Relaxed structures from a DFT study of the reaction CH2C(C)CH* → CH2CC* + CH* on Al-terminated RuAl(100) precovered with 1.9 tmm per nm²

They can include metastable forms and reference structures, such as a clean host or a free molecule. Learned potentials proposed many of the starting structures, and made any amorphous part.

A slab (Al48C8H12Ru36), relaxed in rev-vdW-DF2 with the first 48 atoms held:
104
Lattice="10.7907 0 0 -4.1503 9.9606 0 0 0 25" pbc="T T F"
Al 0 0 6
Al 4.15 0.83 6
Al 8.3 1.66 6
Al 1.66 2.49 6
Al 5.81 3.32 6
Al -0.83 4.15 6
Al 3.32 4.98 6
Al 7.471 5.81 6
Al 0.83 6.64 6
Al 4.98 7.471 6
Al -1.66 8.3 6
Al 2.49 9.131 6
Ru 2.075 0.415 7.496
Ru 6.225 1.245 7.496
Ru -0.415 2.075 7.496
Ru 3.735 2.905 7.496
Ru 7.886 3.735 7.496
Ru 1.245 4.565 7.496
Ru 5.395 5.395 7.496
Ru -1.245 6.225 7.496
Ru 2.905 7.056 7.496
Ru 7.055 7.886 7.496
Ru 0.415 8.716 7.496
Ru 4.565 9.546 7.496
Al 0 0 8.993
Al 4.15 0.83 8.993
Al 8.3 1.66 8.993
Al 1.66 2.49 8.993
Al 5.81 3.32 8.993
Al -0.83 4.15 8.993
Al 3.32 4.98 8.993
Al 7.471 5.81 8.993
Al 0.83 6.64 8.993
Al 4.98 7.471 8.993
Al -1.66 8.3 8.993
Al 2.49 9.131 8.993
Ru 2.075 0.415 10.489
Ru 6.225 1.245 10.489
Ru -0.415 2.075 10.489
Ru 3.735 2.905 10.489
Ru 7.886 3.735 10.489
Ru 1.245 4.565 10.489
Ru 5.395 5.395 10.489
Ru -1.245 6.225 10.489
Ru 2.905 7.056 10.489
Ru 7.055 7.886 10.489
Ru 0.415 8.716 10.489
Ru 4.565 9.546 10.489
Al 0.021 0.016 11.991
Al 4.135 0.788 12.003
Al 8.305 1.677 11.981
Al 1.65 2.477 11.984
Al 5.826 3.307 11.976
Al -0.854 4.131 11.979
Al 3.312 4.995 11.956
Al 7.477 5.818 11.97
Al 0.835 6.648 11.973
Al 4.99 7.446 11.975
Al -1.649 8.325 11.994
Al 2.473 9.15 11.987
Ru 3.739 2.872 13.442
Ru 4.58 9.52 13.443
Ru 1.23 4.548 13.498
Ru 5.404 5.365 13.49
Ru -1.239 6.226 13.509
Ru 2.921 7.108 13.526
Ru 7.036 7.918 13.537
Ru 2.038 0.449 13.607
Ru 6.189 1.255 13.557
Ru -0.363 2.067 13.579
Ru 7.837 3.737 13.56
Ru 0.464 8.716 13.576
Al 8.301 1.643 14.716
Al 3.318 4.983 14.677
Al -0.846 4.137 14.791
Al 7.458 5.832 14.772
Al 0.859 6.626 14.788
Al -1.66 8.311 14.773
Al 4.994 7.392 14.924
Al 4.143 0.776 14.965
Al 1.775 2.547 15.034
Al 5.686 3.311 15.021
Al 2.617 9.195 15.016
Al 6.535 9.952 15.036
C 4.085 0.921 17.095
C 2.472 2.787 17.059
C 4.989 3.221 17.059
C 4.964 7.496 17.055
C 3.334 9.352 17.055
C 5.84 9.809 17.075
C 3.847 2.324 17.162
C 4.712 8.898 17.151
H 2.328 3.844 17.326
H 3.257 0.269 17.4
H 7.342 0.439 17.359
H 5.064 0.57 17.434
H 9.764 0.877 17.39
H 4.776 4.257 17.356
H 4.148 6.833 17.366
H 5.952 7.154 17.382
H 1.77 2.15 17.619
H 5.87 2.841 17.599
H 2.636 8.695 17.598
H 6.73 9.427 17.598
